Relaxed surfaces of PbSn2I6 (P-31m)

Miller indices refer to the conventional cell with roughly a = 7.9 Å, c = 7.6 Å. A slab's termination, or an adsorbate's site, needn't be the most stable one. Unless it was free, the lattice is the bulk crystal's, which may come from another functional.

A (0001) slab (12 I, 2 Pb and 4 Sn atoms), relaxed in r2SCAN:
18
Lattice="7.906 0 0 -3.953 6.8468 0 0 0 25.4292" pbc="T T F"
I 5.233 0 7.21
I 1.336 2.315 7.21
I -2.617 4.532 7.21
Pb 0 0 9.062
Sn 3.953 2.282 9.062
Sn 0 4.565 9.062
I 2.673 0 10.914
I -1.336 2.315 10.914
I 2.617 4.532 10.914
I 5.233 0 14.515
I 1.336 2.315 14.515
I -2.617 4.532 14.515
Pb 0 0 16.367
Sn 3.953 2.282 16.367
Sn 0 4.565 16.367
I 2.673 0 18.219
I -1.336 2.315 18.219
I 2.617 4.532 18.219

A (11-23) slab (36 I, 6 Pb and 12 Sn atoms), relaxed in r2SCAN:
54
Lattice="13.6935 0 0 6.8468 13.9284 0 0 0 29.3417" pbc="T T F"
I 4.466 0.439 7.209
I 9.228 0.439 7.209
I 13.694 0.421 7.254
Pb 6.847 0.322 9.283
Sn 2.267 0.429 9.293
Sn 11.427 0.429 9.293
I 13.694 11.205 9.252
I 9.119 11.381 9.28
I 18.268 11.381 9.28
I 6.847 7.796 11.398
I 11.356 7.781 11.354
I 16.031 7.781 11.354
Sn 11.422 11.117 11.625
Sn 15.965 11.117 11.625
Pb 6.847 11.158 11.675
I 4.606 0.228 11.762
I 9.087 0.228 11.762
I 13.694 0.314 11.8
I 13.694 4.405 13.45
I 4.553 4.484 13.435
I 9.14 4.484 13.435
Sn 4.56 7.644 13.599
Sn 9.134 7.644 13.599
Pb 13.694 7.607 13.579
I 13.694 10.916 13.801
I 9.211 10.9 13.857
I 18.176 10.9 13.857
I 6.847 1.045 15.54
I 2.364 1.061 15.485
I 11.329 1.061 15.485
Sn 2.287 4.316 15.742
Sn 11.407 4.316 15.742
Pb 6.847 4.354 15.763
I 11.4 7.477 15.907
I 15.987 7.477 15.907
I 6.847 7.555 15.892
I 6.847 11.646 17.542
I 11.453 11.733 17.58
I 15.934 11.733 17.58
Sn 4.575 0.844 17.717
Sn 9.118 0.844 17.717
Pb 13.694 0.802 17.667
I 13.694 4.165 17.943
I 4.51 4.18 17.988
I 9.184 4.18 17.988
Sn 9.113 11.532 20.049
Sn 18.274 11.532 20.049
I 2.272 0.579 20.061
I 11.422 0.579 20.061
I 6.847 0.755 20.089
Pb 13.694 11.638 20.058
I 6.847 11.539 22.087
I 11.313 11.521 22.133
I 16.074 11.521 22.133

A (10-12) slab (24 I, 4 Pb and 8 Sn atoms), relaxed in r2SCAN:
36
Lattice="7.906 0 0 0 15.5203 0 0 0 29.535" pbc="T T F"
I 5.363 14.094 7.295
I 1.213 12.307 8.229
Sn 0.001 14.912 8.948
I 5.312 9.979 9.403
Pb 3.961 13.119 9.846
I 1.314 8.111 10.372
I 2.596 0.243 10.555
Sn 0.001 10.842 11.02
I 5.238 5.938 11.52
I 6.705 13.94 11.48
Sn 3.955 8.942 12.019
I 1.333 3.971 12.581
I 2.624 11.675 12.654
Pb 0.006 6.814 13.143
I 6.597 9.837 13.637
I 5.298 1.965 13.692
Sn 3.957 4.895 14.198
I 2.668 7.716 14.763
I 1.285 15.517 14.772
Sn 7.902 2.818 15.337
I 6.561 5.749 15.843
I 5.262 13.396 15.898
Pb 3.947 0.899 16.392
I 1.329 11.559 16.881
I 2.62 3.743 16.954
Sn 7.903 14.292 17.516
I 6.621 1.775 18.015
I 5.154 9.294 18.055
Sn 3.952 12.392 18.515
I 1.357 7.471 18.98
I 2.639 15.123 19.163
Pb 7.898 10.114 19.689
I 6.547 13.255 20.132
Sn 3.952 8.322 20.587
I 2.74 10.926 21.306
I 6.496 9.14 22.24

A (2-1-12) slab (24 I, 4 Pb and 8 Sn atoms), relaxed in r2SCAN:
36
Lattice="10.7644 0 0 0 13.6935 0 0 0 23.4506" pbc="T T F"
I 10.562 0 7.221
I 10.539 4.591 7.309
I 10.539 9.103 7.309
Sn 2.212 2.269 7.796
Sn 2.212 11.425 7.796
Pb 2.176 6.847 7.886
I 4.198 0 8.31
I 4.234 4.49 8.315
I 4.234 9.204 8.315
I 7.673 2.349 9.858
I 7.704 6.847 9.88
I 7.673 11.345 9.858
Pb 9.825 0 10.222
Sn 9.839 4.569 10.261
Sn 9.839 9.124 10.261
I 1.443 2.283 10.657
I 1.443 11.411 10.657
I 1.402 6.847 10.817
I 4.761 0 12.634
I 4.721 4.564 12.794
I 4.721 9.129 12.794
Sn 7.089 2.277 13.189
Pb 7.103 6.847 13.228
Sn 7.089 11.416 13.189
I 9.224 0 13.57
I 9.255 4.498 13.593
I 9.255 9.196 13.593
I 1.929 2.357 15.135
I 1.966 6.847 15.141
I 1.929 11.337 15.135
Pb 3.988 0 15.564
Sn 3.951 4.578 15.655
Sn 3.951 9.116 15.655
I 6.389 2.256 16.142
I 6.389 11.438 16.142
I 6.366 6.847 16.23
